Relaxed surfaces of MnAs2O6 (P63/mcm)

Miller indices refer to the conventional cell with roughly a = 4.8 Å, c = 19.1 Å. A slab's termination, or an adsorbate's site, needn't be the most stable one. Unless it was free, the lattice is the bulk crystal's, which may come from another functional.

A (0001) slab (16 As, 8 Mn and 48 O atoms), relaxed in r2SCAN:
72
Lattice="4.7967 0 0 0 8.3081 0 0 0 33.3001" pbc="T T F"
Mn 0.003 0 7.8
O 1.85 0 8.448
O 3.873 1.584 8.48
O 1.48 2.562 8.508
O 4.197 4.154 8.541
O 1.48 5.746 8.508
O 3.873 6.724 8.48
As 2.377 1.428 9.549
As 0.019 2.812 9.52
As 0.019 5.496 9.52
As 2.377 6.88 9.549
O 3.045 0 10.5
O 0.851 1.487 10.549
O 0.851 6.821 10.549
O 3.289 2.622 10.559
O 0.667 4.154 10.596
O 3.289 5.686 10.559
Mn 4.785 0 11.907
Mn 2.414 4.154 11.892
O 1.771 0 13.22
O 3.915 1.529 13.224
O 1.518 2.624 13.223
O 4.164 4.154 13.226
O 1.518 5.684 13.223
O 3.915 6.779 13.224
As 2.4 1.385 14.242
As 0.003 2.77 14.242
As 0.003 5.539 14.242
As 2.4 6.923 14.242
O 3.038 0 15.26
O 0.881 1.523 15.259
O 3.281 2.63 15.26
O 0.642 4.154 15.26
O 3.281 5.679 15.26
O 0.881 6.785 15.259
Mn 2.4 4.154 16.649
Mn 0.002 0 16.651
O 3.04 0 18.04
O 0.882 1.524 18.04
O 3.279 2.631 18.041
O 0.64 4.154 18.04
O 3.279 5.677 18.041
O 0.882 6.784 18.04
As 2.401 1.385 19.058
As 0.001 2.769 19.058
As 0.001 5.539 19.058
As 2.401 6.924 19.058
O 1.766 0 20.074
O 3.916 1.53 20.077
O 1.517 2.625 20.077
O 4.17 4.154 20.08
O 1.517 5.683 20.077
O 3.916 6.778 20.077
Mn 0.016 0 21.408
Mn 2.387 4.154 21.393
O 3.065 0 22.704
O 0.891 1.532 22.741
O 0.891 6.776 22.741
O 3.25 2.667 22.751
O 0.646 4.154 22.8
O 3.25 5.641 22.751
As 2.417 1.342 23.78
As 4.776 2.726 23.752
As 4.776 5.582 23.752
As 2.417 6.966 23.78
O 1.798 0 24.759
O 3.878 1.592 24.792
O 1.475 2.57 24.821
O 1.475 5.738 24.821
O 3.878 6.716 24.792
O 4.249 4.154 24.852
Mn 2.401 4.154 25.5

A (0001) slab with H added as an adsorbate (32 As, 1 H, 16 Mn and 96 O atoms, net moment 1 μB), relaxed in r2SCAN with the first 74 atoms held:
145
Lattice="4.7967 8.3081 0 -4.7967 8.3081 0 0 0 33.3001" pbc="T T F"
Mn -4.794 8.308 6.55
Mn 0.003 8.308 6.55
O -0.924 6.724 7.23
O 3.873 6.724 7.23
O -2.947 8.308 7.198
O 1.85 8.308 7.198
O -0.924 9.892 7.23
O 3.873 9.892 7.23
O 1.48 2.562 7.258
O -0.6 4.154 7.291
O -3.317 5.746 7.258
O 1.48 5.746 7.258
O 1.48 10.87 7.258
O -0.6 12.462 7.291
As 0.019 2.812 8.27
As 0.019 5.496 8.27
As -2.419 6.88 8.299
As 2.377 6.88 8.299
As -2.419 9.736 8.299
As 2.377 9.736 8.299
As 0.019 11.12 8.27
As 0.019 13.804 8.27
O -1.752 8.308 9.25
O 3.045 8.308 9.25
O 0.851 1.487 9.299
O -1.507 2.622 9.309
O 0.667 4.154 9.346
O -1.507 5.686 9.309
O 0.851 6.821 9.299
O 0.851 9.795 9.299
O -1.507 10.93 9.309
O 0.667 12.462 9.346
O -1.507 13.994 9.309
O 0.851 15.129 9.299
Mn -2.382 4.154 10.642
Mn -2.382 12.462 10.642
Mn -0.012 8.308 10.657
Mn 4.785 8.308 10.657
O -0.882 1.529 11.974
O -0.632 4.154 11.976
O -3.279 5.684 11.973
O 1.518 5.684 11.973
O -0.882 6.779 11.974
O -3.025 8.308 11.97
O 1.771 8.308 11.97
O -0.882 9.837 11.974
O -3.279 10.932 11.973
O 1.518 10.932 11.973
O -0.632 12.462 11.976
O -0.882 15.087 11.974
As 0.003 2.77 12.992
As 0.003 5.539 12.992
As -2.397 6.923 12.992
As 2.4 6.923 12.992
As -2.397 9.693 12.992
As 2.4 9.693 12.992
As 0.003 11.078 12.992
As 0.003 13.847 12.992
O -1.516 2.63 14.01
O 0.642 4.154 14.01
O -1.516 5.679 14.01
O -3.916 6.785 14.009
O 0.881 6.785 14.009
O -1.758 8.308 14.01
O 3.038 8.308 14.01
O -3.916 9.831 14.009
O 0.881 9.831 14.009
O -1.516 10.938 14.01
O 0.642 12.462 14.01
O -1.516 13.987 14.01
Mn -2.396 4.154 15.399
Mn -4.795 8.308 15.401
Mn 0.002 8.308 15.401
Mn -2.396 12.462 15.399
O 0.88 1.526 16.792
O -1.519 2.632 16.793
O 0.636 4.154 16.792
O -1.519 5.677 16.793
O 3.277 5.677 16.789
O -3.916 6.785 16.789
O 0.88 6.782 16.792
O -1.758 8.309 16.791
O 3.039 8.308 16.791
O 0.88 9.831 16.789
O -1.519 10.939 16.789
O 0.639 12.462 16.787
As -0.002 2.77 17.811
As -0.002 5.538 17.811
As -2.398 6.925 17.809
As 2.398 6.923 17.809
As -2.398 9.694 17.809
As 2.399 9.692 17.809
As 0 11.077 17.805
As 0 13.847 17.805
O -0.882 1.529 18.829
O 1.515 2.629 18.828
O -0.629 4.154 18.836
O 1.515 5.68 18.828
O -0.882 6.779 18.829
O -3.033 8.31 18.824
O 1.764 8.307 18.825
O -0.884 9.842 18.827
O 1.514 10.933 18.825
O -0.631 12.462 18.824
O 1.514 13.992 18.825
O -0.884 15.083 18.827
Mn -2.397 12.462 20.142
Mn 0.003 8.318 20.154
Mn 2.379 12.462 20.156
Mn 0.003 16.606 20.154
O 3.242 5.629 21.51
O -1.547 5.658 21.496
O -3.917 6.796 21.482
O 0.905 6.772 21.475
O -1.736 8.317 21.464
O 3.061 8.3 21.464
O -3.891 9.845 21.475
O 0.88 9.821 21.482
O -1.554 10.988 21.51
O 3.249 10.959 21.496
O 0.626 12.462 21.503
O 0.577 4.154 21.609
As -0.037 2.67 22.477
As -0.037 5.639 22.477
As -2.398 6.968 22.549
As 2.428 6.96 22.537
As 2.399 9.649 22.549
As -2.369 9.657 22.537
As 0.001 11.038 22.489
As 0.001 13.887 22.489
O -0.903 6.764 23.525
O -3.011 8.326 23.516
O 1.786 8.291 23.516
O 3.893 9.853 23.525
O 1.494 10.907 23.529
O 1.494 14.018 23.529
O 1.441 2.612 23.575
O 1.441 5.697 23.575
O -0.925 9.928 23.552
O -0.499 12.462 23.603
O -0.925 14.997 23.552
O -0.754 4.155 23.685
Mn -2.325 12.462 24.268
H -0.274 4.155 24.53
Mn 2.015 12.462 24.801

A (0001) slab (32 As, 16 Mn and 96 O atoms), relaxed in HSE06+D4 with the first 74 atoms held:
144
Lattice="4.7967 8.3081 0 -4.7967 8.3081 0 0 0 33.3001" pbc="T T F"
Mn -4.794 8.308 6.55
Mn 0.003 8.308 6.55
O -0.924 6.724 7.23
O 3.873 6.724 7.23
O -2.947 8.308 7.198
O 1.85 8.308 7.198
O -0.924 9.892 7.23
O 3.873 9.892 7.23
O 1.48 2.562 7.258
O -0.6 4.154 7.291
O -3.317 5.746 7.258
O 1.48 5.746 7.258
O 1.48 10.87 7.258
O -0.6 12.462 7.291
As 0.019 2.812 8.27
As 0.019 5.496 8.27
As -2.419 6.88 8.299
As 2.377 6.88 8.299
As -2.419 9.736 8.299
As 2.377 9.736 8.299
As 0.019 11.12 8.27
As 0.019 13.804 8.27
O -1.752 8.308 9.25
O 3.045 8.308 9.25
O 0.851 1.487 9.299
O -1.507 2.622 9.309
O 0.667 4.154 9.346
O -1.507 5.686 9.309
O 0.851 6.821 9.299
O 0.851 9.795 9.299
O -1.507 10.93 9.309
O 0.667 12.462 9.346
O -1.507 13.994 9.309
O 0.851 15.129 9.299
Mn -2.382 4.154 10.642
Mn -2.382 12.462 10.642
Mn -0.012 8.308 10.657
Mn 4.785 8.308 10.657
O -0.882 1.529 11.974
O -0.632 4.154 11.976
O -3.279 5.684 11.973
O 1.518 5.684 11.973
O -0.882 6.779 11.974
O -3.025 8.308 11.97
O 1.771 8.308 11.97
O -0.882 9.837 11.974
O -3.279 10.932 11.973
O 1.518 10.932 11.973
O -0.632 12.462 11.976
O -0.882 15.087 11.974
As 0.003 2.77 12.992
As 0.003 5.539 12.992
As -2.397 6.923 12.992
As 2.4 6.923 12.992
As -2.397 9.693 12.992
As 2.4 9.693 12.992
As 0.003 11.078 12.992
As 0.003 13.847 12.992
O -1.516 2.63 14.01
O 0.642 4.154 14.01
O -1.516 5.679 14.01
O -3.916 6.785 14.009
O 0.881 6.785 14.009
O -1.758 8.308 14.01
O 3.038 8.308 14.01
O -3.916 9.831 14.009
O 0.881 9.831 14.009
O -1.516 10.938 14.01
O 0.642 12.462 14.01
O -1.516 13.987 14.01
Mn -2.396 4.154 15.399
Mn -4.795 8.308 15.401
Mn 0.002 8.308 15.401
Mn -2.396 12.462 15.399
O -1.512 2.624 16.772
O 0.632 4.154 16.772
O -1.512 5.684 16.772
O -3.91 6.776 16.772
O 0.887 6.776 16.772
O -1.765 8.308 16.772
O 3.032 8.308 16.772
O -3.91 9.84 16.772
O 0.887 9.84 16.772
O -1.512 10.932 16.772
O 0.632 12.462 16.772
O -1.512 13.993 16.772
As 0.002 2.769 17.776
As 0.002 5.539 17.776
As -2.395 6.924 17.777
As 2.402 6.924 17.777
As -2.395 9.693 17.777
As 2.402 9.693 17.777
As 0.002 11.077 17.776
As 0.002 13.847 17.776
O -0.885 1.538 18.782
O -0.617 4.154 18.785
O -3.284 5.691 18.781
O 1.513 5.691 18.781
O -0.885 6.77 18.782
O -3.021 8.308 18.779
O 1.775 8.308 18.779
O -0.885 9.846 18.782
O -3.284 10.925 18.781
O 1.513 10.925 18.781
O -0.617 12.462 18.785
O -0.885 15.078 18.782
Mn 2.387 4.154 20.083
Mn -4.78 8.308 20.099
Mn 0.017 8.308 20.099
Mn 2.387 12.462 20.083
O -1.541 5.651 21.428
O 3.255 5.651 21.428
O -3.9 6.769 21.42
O 0.897 6.769 21.42
O -1.738 8.308 21.385
O 3.058 8.308 21.385
O -3.9 9.847 21.42
O 0.897 9.847 21.42
O -1.541 10.965 21.428
O 3.255 10.965 21.428
O 0.636 4.154 21.474
O 0.636 12.462 21.474
As -0.019 2.727 22.415
As -0.019 5.581 22.415
As -2.379 6.965 22.445
As 2.417 6.965 22.445
As -2.379 9.651 22.445
As 2.417 9.651 22.445
As -0.019 11.035 22.415
As -0.019 13.889 22.415
O -0.923 1.603 23.449
O -0.923 6.705 23.449
O -2.99 8.308 23.415
O 1.806 8.308 23.415
O -0.923 9.911 23.449
O -0.923 15.013 23.449
O 1.473 2.567 23.471
O -0.54 4.154 23.501
O 1.473 5.741 23.471
O 1.473 10.876 23.471
O -0.54 12.462 23.501
O 1.473 14.049 23.471
Mn -2.392 4.154 24.148
Mn -2.392 12.462 24.148

A (0001) slab with H added as an adsorbate (32 As, 1 H, 16 Mn and 96 O atoms, net moment 1 μB), relaxed in HSE06+D4 with the first 74 atoms held:
145
Lattice="4.7967 8.3081 0 -4.7967 8.3081 0 0 0 33.3001" pbc="T T F"
Mn -4.794 8.308 6.55
Mn 0.003 8.308 6.55
O -0.924 6.724 7.23
O 3.873 6.724 7.23
O -2.947 8.308 7.198
O 1.85 8.308 7.198
O -0.924 9.892 7.23
O 3.873 9.892 7.23
O 1.48 2.562 7.258
O -0.6 4.154 7.291
O -3.317 5.746 7.258
O 1.48 5.746 7.258
O 1.48 10.87 7.258
O -0.6 12.462 7.291
As 0.019 2.812 8.27
As 0.019 5.496 8.27
As -2.419 6.88 8.299
As 2.377 6.88 8.299
As -2.419 9.736 8.299
As 2.377 9.736 8.299
As 0.019 11.12 8.27
As 0.019 13.804 8.27
O -1.752 8.308 9.25
O 3.045 8.308 9.25
O 0.851 1.487 9.299
O -1.507 2.622 9.309
O 0.667 4.154 9.346
O -1.507 5.686 9.309
O 0.851 6.821 9.299
O 0.851 9.795 9.299
O -1.507 10.93 9.309
O 0.667 12.462 9.346
O -1.507 13.994 9.309
O 0.851 15.129 9.299
Mn -2.382 4.154 10.642
Mn -2.382 12.462 10.642
Mn -0.012 8.308 10.657
Mn 4.785 8.308 10.657
O -0.882 1.529 11.974
O -0.632 4.154 11.976
O -3.279 5.684 11.973
O 1.518 5.684 11.973
O -0.882 6.779 11.974
O -3.025 8.308 11.97
O 1.771 8.308 11.97
O -0.882 9.837 11.974
O -3.279 10.932 11.973
O 1.518 10.932 11.973
O -0.632 12.462 11.976
O -0.882 15.087 11.974
As 0.003 2.77 12.992
As 0.003 5.539 12.992
As -2.397 6.923 12.992
As 2.4 6.923 12.992
As -2.397 9.693 12.992
As 2.4 9.693 12.992
As 0.003 11.078 12.992
As 0.003 13.847 12.992
O -1.516 2.63 14.01
O 0.642 4.154 14.01
O -1.516 5.679 14.01
O -3.916 6.785 14.009
O 0.881 6.785 14.009
O -1.758 8.308 14.01
O 3.038 8.308 14.01
O -3.916 9.831 14.009
O 0.881 9.831 14.009
O -1.516 10.938 14.01
O 0.642 12.462 14.01
O -1.516 13.987 14.01
Mn -2.396 4.154 15.399
Mn -4.795 8.308 15.401
Mn 0.002 8.308 15.401
Mn -2.396 12.462 15.399
O -1.512 2.624 16.772
O 0.63 4.154 16.771
O -1.512 5.684 16.772
O -3.909 6.778 16.768
O 0.887 6.775 16.771
O -1.764 8.309 16.77
O 3.033 8.308 16.77
O -3.909 9.842 16.771
O 0.888 9.839 16.768
O -1.512 10.931 16.768
O 0.633 12.462 16.766
O -1.512 13.993 16.768
As 0.001 2.77 17.776
As 0.001 5.538 17.776
As -2.395 6.924 17.775
As 2.401 6.923 17.774
As -2.395 9.694 17.774
As 2.402 9.692 17.775
As 0.003 11.077 17.771
As 0.003 13.847 17.77
O -0.884 1.537 18.78
O 1.514 2.621 18.78
O -0.617 4.154 18.788
O -3.284 5.691 18.777
O 1.514 5.687 18.78
O -0.884 6.772 18.78
O -3.021 8.31 18.776
O 1.776 8.307 18.776
O -0.885 9.849 18.779
O 1.513 10.926 18.777
O -0.62 12.462 18.775
O -0.885 15.075 18.779
Mn -4.791 8.299 20.089
Mn 0.006 8.317 20.09
Mn -2.394 12.462 20.076
Mn 2.382 12.462 20.094
O 3.249 5.638 21.431
O -1.539 5.67 21.414
O -3.909 6.789 21.403
O 0.914 6.765 21.397
O -1.741 8.316 21.388
O 3.055 8.301 21.388
O 0.888 9.828 21.403
O -3.883 9.852 21.397
O 3.257 10.947 21.414
O -1.548 10.979 21.431
O 0.614 12.462 21.422
O 0.566 4.154 21.529
As -0.035 2.671 22.386
As -0.035 5.638 22.386
As 2.429 6.96 22.444
As -2.368 9.657 22.444
As 0.003 11.039 22.396
As 0.004 13.886 22.396
As -2.396 6.966 22.457
As 2.401 9.651 22.457
O -0.906 6.754 23.424
O -3.002 8.325 23.414
O 1.795 8.292 23.414
O 3.891 9.863 23.424
O 1.492 10.904 23.422
O 1.491 14.021 23.422
O 1.439 2.607 23.467
O 1.439 5.702 23.468
O -0.929 9.939 23.452
O -0.49 12.462 23.498
O -0.929 14.986 23.452
O -0.738 4.155 23.565
Mn -2.323 12.462 24.148
H -0.302 4.155 24.428
Mn 1.986 12.462 24.721
